Relaxed surfaces of HfTi2N3 (C2/c)

Miller indices refer to the conventional cell with roughly a = 5.3 Å, b = 9.2 Å, c = 10.2 Å, beta = 100.1°. A slab's termination, or an adsorbate's site, needn't be the most stable one. Unless it was free, the lattice is the bulk crystal's, which may come from another functional.

A (101) slab (20 Hf, 60 N and 40 Ti atoms), relaxed in r2SCAN:
120
Lattice="9.232 0 0 0 12.2647 0 0 0 23.7826" pbc="T T F"
N 2.344 0.798 7.493
N 5.366 0.81 7.508
N 8.463 0.826 7.478
N 2.278 3.831 7.508
N 5.386 3.818 7.485
N 8.485 3.832 7.496
N 2.272 6.931 7.493
N 8.482 6.942 7.508
N 5.385 6.958 7.478
N 8.462 9.95 7.485
N 2.338 9.963 7.508
N 5.363 9.964 7.496
Hf 3.816 5.38 7.581
Hf 6.945 5.379 7.589
Hf 0.8 11.512 7.581
Hf 6.903 11.511 7.589
Ti 3.842 2.296 7.693
Ti 6.963 2.342 7.7
Ti 0.75 2.385 7.698
Ti 0.757 5.332 7.709
Ti 0.774 8.429 7.693
Ti 3.866 8.518 7.698
Ti 6.885 8.475 7.7
Ti 3.859 11.465 7.709
Hf 2.305 0.792 9.731
Hf 5.389 0.791 9.738
Ti 8.481 0.812 9.698
N 0.758 2.35 9.708
N 3.85 2.361 9.734
N 6.944 2.35 9.704
Ti 2.309 3.846 9.716
Ti 8.487 3.831 9.69
Ti 5.362 3.869 9.727
N 3.864 5.367 9.692
N 6.899 5.371 9.697
Hf 2.311 6.924 9.731
Ti 5.367 6.944 9.698
Hf 8.459 6.923 9.738
N 0.766 8.493 9.734
N 3.858 8.482 9.708
N 6.904 8.483 9.704
Ti 2.307 9.978 9.716
Ti 5.361 9.963 9.69
Ti 8.486 10.001 9.727
N 0.752 11.499 9.692
N 6.949 11.504 9.697
N 0.768 5.35 9.754
N 3.848 11.482 9.754
N 2.331 0.775 11.925
N 5.377 0.77 11.93
N 8.461 0.754 11.885
Hf 0.769 2.335 11.891
Ti 3.862 2.335 11.891
Hf 6.932 2.335 11.891
N 2.331 3.895 11.857
N 5.377 3.899 11.853
N 8.461 3.916 11.897
Ti 0.739 5.421 11.932
Ti 3.877 5.381 11.85
Ti 6.924 5.401 11.891
N 2.285 6.907 11.925
N 5.387 6.886 11.885
N 8.471 6.902 11.93
Ti 0.754 8.467 11.891
Hf 3.847 8.467 11.891
Hf 6.916 8.467 11.891
N 2.285 10.027 11.857
N 5.387 10.048 11.897
N 8.471 10.032 11.853
Ti 0.739 11.513 11.85
Ti 6.924 11.533 11.891
Ti 3.877 11.553 11.932
N 3.85 2.309 14.049
Hf 5.389 3.879 14.044
N 3.848 5.452 14.029
N 0.766 8.441 14.049
Hf 8.459 10.011 14.044
N 0.768 11.584 14.029
Ti 2.309 0.824 14.067
Ti 5.362 0.8 14.056
Ti 8.487 0.838 14.092
N 0.758 2.319 14.075
N 6.944 2.319 14.079
Hf 2.305 3.877 14.052
Ti 8.481 3.858 14.085
N 0.752 5.435 14.091
N 6.949 5.43 14.086
Ti 8.486 6.933 14.056
Ti 2.307 6.956 14.067
Ti 5.361 6.971 14.092
N 3.858 8.452 14.075
N 6.904 8.452 14.079
Hf 2.311 10.01 14.052
Ti 5.367 9.99 14.085
N 3.864 11.567 14.091
N 6.899 11.563 14.086
Ti 0.75 2.284 16.085
Ti 6.963 2.327 16.083
Ti 3.842 2.373 16.09
Ti 3.859 5.469 16.073
Ti 3.866 8.417 16.085
Ti 0.774 8.505 16.09
Ti 6.885 8.459 16.083
Ti 0.757 11.602 16.073
Hf 0.8 5.422 16.202
Hf 6.903 5.423 16.193
Hf 3.816 11.554 16.202
Hf 6.945 11.555 16.193
N 2.278 0.838 16.275
N 8.485 0.838 16.286
N 5.386 0.852 16.297
N 8.463 3.843 16.305
N 2.344 3.871 16.29
N 5.366 3.859 16.275
N 2.338 6.971 16.275
N 5.363 6.97 16.286
N 8.462 6.984 16.297
N 2.272 10.004 16.29
N 5.385 9.976 16.305
N 8.482 9.992 16.275

A (13-3) slab (20 Hf, 60 N and 40 Ti atoms), relaxed in r2SCAN:
120
Lattice="9.238 0 0 -3.0999 12.2773 0 0 0 23.7794" pbc="T T F"
N 0.767 2.273 7.481
N 3.871 2.297 7.502
N 6.893 2.293 7.508
N 0.762 5.426 7.484
N 3.86 5.398 7.502
N 6.895 5.393 7.494
N 0.757 8.417 7.481
N 3.857 8.431 7.511
N 6.893 8.428 7.504
N -2.348 11.54 7.504
N 3.867 11.534 7.495
N 0.751 11.562 7.485
Hf -0.805 3.835 7.582
Hf 2.325 3.839 7.588
Hf -0.81 9.98 7.591
Hf 2.321 9.988 7.589
Ti 2.353 0.801 7.7
Ti 5.365 0.839 7.702
Ti 8.463 0.757 7.69
Ti 5.373 3.8 7.704
Ti -0.774 6.936 7.697
Ti 2.286 6.932 7.7
Ti 5.38 6.948 7.699
Ti 5.375 9.921 7.709
N 2.323 0.809 9.703
N 5.378 0.81 9.714
N 8.474 0.819 9.729
Ti 0.745 2.331 9.721
Ti 3.87 2.293 9.698
Ti 6.927 2.303 9.716
N -0.763 3.826 9.694
N 2.287 3.829 9.696
N 5.381 3.814 9.747
Ti 0.751 5.387 9.704
Hf 3.837 5.395 9.732
Hf 6.922 5.388 9.728
N 2.278 6.948 9.702
N 5.378 6.949 9.744
N -0.765 6.95 9.697
Ti 0.757 8.444 9.698
Ti 6.867 8.444 9.715
Ti 3.884 8.45 9.72
N -0.758 9.974 9.699
N 2.271 9.969 9.698
Hf -2.327 11.52 9.734
Hf 3.828 11.53 9.732
Ti 0.765 11.56 9.707
N 5.372 9.955 9.752
N 0.76 2.361 11.85
Ti -0.746 3.845 11.849
Hf 2.316 0.794 11.891
Hf 5.385 0.79 11.9
Ti 8.478 0.808 11.884
N 3.846 2.378 11.897
N 6.944 2.356 11.856
Ti 2.305 3.863 11.89
Ti 5.355 3.881 11.931
N 0.763 5.349 11.883
N 3.849 5.365 11.93
N 6.903 5.371 11.924
Hf -0.776 6.937 11.879
Hf 2.293 6.933 11.889
Ti 5.369 6.918 11.895
N 0.757 8.513 11.887
N 3.848 8.498 11.856
N 6.9 8.493 11.855
Ti -0.726 10.005 11.892
Ti 2.235 9.999 11.888
Ti 5.374 10.002 11.89
N -2.339 11.506 11.923
N 0.752 11.491 11.892
N 3.847 11.511 11.925
N 8.469 0.777 14.035
Hf 0.772 2.332 14.047
N -0.771 3.913 14.032
Hf 3.836 8.483 14.045
Hf 6.919 8.474 14.047
N 5.375 10.049 14.027
N 2.331 0.778 14.077
N 5.374 0.776 14.083
Ti 3.858 2.339 14.076
Hf 6.925 2.339 14.051
N 2.322 3.897 14.083
N 5.372 3.901 14.086
Ti 0.739 5.433 14.082
Ti 3.864 5.395 14.058
Ti 6.92 5.423 14.063
N -0.769 6.916 14.065
N 2.286 6.917 14.076
N 5.373 6.907 14.05
Ti 0.744 8.444 14.073
N -0.762 10.035 14.081
N 2.267 10.03 14.08
Ti -2.375 11.553 14.06
Ti 0.752 11.559 14.082
Ti 3.88 11.56 14.064
Ti 2.323 0.794 16.08
Ti 5.383 0.791 16.082
Ti 8.467 0.778 16.081
Ti -0.764 3.926 16.075
Ti -0.756 6.887 16.077
Ti 2.256 6.925 16.079
Ti 5.384 6.97 16.089
Ti 5.372 10.082 16.07
Hf 2.284 3.887 16.191
Hf 5.414 3.892 16.197
Hf -0.812 10.015 16.19
Hf 2.319 10.023 16.188
N 0.749 2.328 16.278
N 3.847 2.3 16.295
N 6.952 2.334 16.286
N 0.738 5.429 16.278
N 6.954 5.433 16.271
N 3.842 5.453 16.299
N 0.758 8.442 16.294
N 3.857 8.463 16.275
N 6.88 8.47 16.285
N -2.348 11.573 16.269
N 0.752 11.587 16.298
N 3.854 11.576 16.275
